Relaxed crystal structures

TiSCl (Pmmn), relaxed in rev-vdW-DF2:
{"group": "Pmmn", "origin": 2, "cell": {"a": 3.403, "b": 4.803, "c": 7.141}, "sites": [["Ti", "2b", 0.25, 0.75, 0.1094], ["S", "2a", 0.25, 0.25, 0.1346], ["Cl", "2a", 0.25, 0.25, 0.645]]}

TiSF (Pmmn), relaxed in r2SCAN+rVV10:
{"group": "Pmmn", "origin": 2, "cell": {"a": 3.296, "b": 4.789, "c": 6.177}, "sites": [["Ti", "2b", 0.25, 0.75, 0.1248], ["S", "2a", 0.25, 0.25, 0.1715], ["F", "2a", 0.25, 0.25, 0.6913]]}

Zr2TiS3Br3 (Pmmn), relaxed in r2SCAN+rVV10:
{"group": "Pmmn", "origin": 2, "cell": {"a": 3.646, "b": 14.996, "c": 7.725}, "sites": [["Ti", "2a", 0.25, 0.25, 0.0987], ["Zr", "4e", 0.25, 0.5826, 0.1083], ["S", "2b", 0.25, 0.75, 0.1221], ["S", "4e", 0.25, 0.0869, 0.1265], ["Br", "2b", 0.25, 0.75, 0.6574], ["Br", "4e", 0.25, 0.0843, 0.6321]]}

Zr2TiS3Cl3 (Pmmn), relaxed in r2SCAN+rVV10:
{"group": "Pmmn", "origin": 2, "cell": {"a": 3.574, "b": 14.988, "c": 7.266}, "sites": [["Ti", "2a", 0.25, 0.25, 0.1051], ["Zr", "4e", 0.25, 0.5827, 0.1178], ["S", "2b", 0.25, 0.75, 0.1348], ["S", "4e", 0.25, 0.0868, 0.1359], ["Cl", "2b", 0.25, 0.75, 0.6591], ["Cl", "4e", 0.25, 0.0832, 0.6293]]}

Zr2TiS3Cl3 (P2/c), relaxed in r2SCAN+rVV10:
{"group": "P2/c", "cell": {"a": 8.613, "b": 7.338, "c": 6.198, "beta": 90.45}, "sites": [["Ti", "2e", 0, 0.1066, 0.25], ["Zr", "4g", 0.3125, 0.1241, 0.9142], ["S", "4g", 0.1581, 0.1378, 0.5763], ["S", "2f", 0.5, 0.1187, 0.25], ["Cl", "4g", 0.8381, 0.3649, 0.403], ["Cl", "2f", 0.5, 0.6384, 0.25]]}

Zr2TiS3Cl3 (P-1), relaxed in r2SCAN+rVV10:
{"group": "P-1", "cell": {"a": 8.706, "b": 7.313, "c": 6.173, "alpha": 89.93, "beta": 90.41, "gamma": 90.06}, "sites": [["Ti", "2i", 0.3271, 0.1139, 0.9243], ["Zr", "2i", 0.0098, 0.1153, 0.2339], ["Zr", "2i", 0.6629, 0.1233, 0.595], ["S", "2i", 0.5028, 0.1282, 0.2392], ["S", "2i", 0.1704, 0.1245, 0.5881], ["S", "2i", 0.8283, 0.145, 0.9226], ["Cl", "2i", 0.1759, 0.3641, 0.0814], ["Cl", "2i", 0.4865, 0.3612, 0.7484], ["Cl", "2i", 0.8382, 0.3626, 0.4202]]}

Zr2TiS3Cl3 (P21/m), relaxed in r2SCAN+rVV10:
{"group": "P2_1/m", "cell": {"a": 6.317, "b": 10.709, "c": 5.988, "beta": 90.98}, "sites": [["Ti", "2e", 0.3013, 0.25, -0.0008], ["Zr", "4f", 0.2817, 0.5909, -0.0099], ["S", "2e", 0.5882, 0.25, 0.2743], ["S", "4f", 0.5864, 0.5838, 0.2516], ["Cl", "2e", 0.933, 0.25, 0.766], ["Cl", "4f", 0.9092, 0.5867, 0.7678]]}

Zr2TiS3Cl3 (Pmmn), relaxed in r2SCAN+rVV10:
{"group": "Pmmn", "origin": 2, "cell": {"a": 10.709, "b": 5.032, "c": 7.296}, "sites": [["Ti", "2a", 0.25, 0.25, 0.1131], ["Zr", "4f", 0.5751, 0.25, 0.1195], ["S", "2b", 0.25, 0.75, 0.1251], ["S", "4f", 0.5874, 0.75, 0.1372], ["Cl", "4f", 0.4091, 0.25, 0.3622], ["Cl", "2b", 0.25, 0.75, 0.6348]]}
